Relaxed structures: R-3m GeSb2Te4(0001) on R-3m TlBiS2(0001)

2 cells of GeSb2Te4(0001) on 2 of TlBiS2(0001), with [1-210] along [11-20]; the film is strained by −3.7% and −3.7% in the plane and +3.9% along its normal. The learned potential PET-MAD placed the film on the substrate, for up to three pairs of terminations. DFT then relaxed up to 6 Å on each side of the interface, with the rest of the substrate held and the rest of the film rigid, and the same atoms of each slab alone.

The interface (6 Bi, 4 Ge, 12 S, 8 Sb, 16 Te and 6 Tl atoms), relaxed in r2SCAN+rVV10:
52
Lattice="-2.0503 3.5511 0 -6.1508 -3.5511 0 0 0 64" pbc="T T F"
Tl -4.155 -0.032 7.149
S -2.12 -1.221 8.99
S -6.098 -1.146 9.044
Bi -4.119 -2.373 10.577
Bi -2.064 1.182 10.586
S -0.066 -0.035 12.132
S -4.035 0.043 12.169
Tl -6.151 -1.184 14.266
Tl -2.05 -1.184 14.266
S -4.101 -2.367 16.372
S -2.05 1.184 16.372
Bi -4.1 0 17.941
Bi 0 0 17.941
S -6.151 -1.184 19.511
S -2.05 -1.184 19.511
Tl -4.101 -2.367 21.617
Tl -2.05 1.184 21.617
S -6.112 -3.522 23.741
S -4.121 -0.007 23.719
Bi -6.144 -1.173 25.292
Bi -2.025 -1.162 25.314
S -2.062 1.183 26.841
S -4.073 -2.342 26.886
Tl -4.046 0.047 28.639
Te -1.919 1.304 31.348
Te -4.036 -2.29 31.399
Sb -1.946 -1.079 33.106
Sb -6.055 -1.086 33.195
Te -6.056 -3.454 35.227
Te -3.986 0.11 35.203
Ge -3.987 -2.258 36.95
Ge -1.937 1.293 36.95
Te -6.039 -1.075 38.701
Te -1.938 -1.075 38.701
Sb -6.038 -3.441 40.783
Sb -3.988 0.11 40.783
Te -3.99 -2.26 42.551
Te -1.939 1.292 42.551
Te -6.036 -1.076 45.635
Te -1.935 -1.076 45.635
Sb -6.037 -3.443 47.406
Sb -3.987 0.109 47.406
Te -3.987 -2.26 49.492
Te -1.937 1.292 49.492
Ge -6.037 -1.075 51.242
Ge -1.937 -1.075 51.242
Te -6.041 -3.441 52.958
Te -3.99 0.11 52.958
Sb -3.992 -2.259 55.044
Sb -1.942 1.292 55.044
Te -6.041 -1.077 56.811
Te -1.94 -1.077 56.811

The strained slab of R-3m GeSb2Te4(0001) alone (4 Ge, 8 Sb and 16 Te atoms), relaxed in r2SCAN+rVV10:
28
Lattice="-2.0503 3.5511 0 -6.1508 -3.5511 0 0 0 40.32" pbc="T T F"
Te -4.001 -2.259 7.447
Te -1.951 1.292 7.446
Sb -6.054 -1.076 9.212
Sb -1.953 -1.076 9.212
Te -6.046 -3.44 11.281
Te -3.995 0.111 11.281
Ge -3.992 -2.256 13.018
Ge -1.942 1.295 13.018
Te -6.044 -1.073 14.769
Te -1.944 -1.073 14.769
Sb -6.044 -3.439 16.852
Sb -3.993 0.112 16.852
Te -3.995 -2.258 18.619
Te -1.945 1.294 18.619
Te -6.041 -1.074 21.703
Te -1.941 -1.074 21.703
Sb -6.043 -3.441 23.474
Sb -3.993 0.11 23.474
Te -3.992 -2.258 25.56
Te -1.942 1.294 25.56
Ge -6.043 -1.073 27.31
Ge -1.942 -1.073 27.31
Te -6.046 -3.439 29.026
Te -3.996 0.112 29.026
Sb -3.997 -2.257 31.112
Sb -1.947 1.294 31.112
Te -6.046 -1.075 32.879
Te -1.946 -1.075 32.879
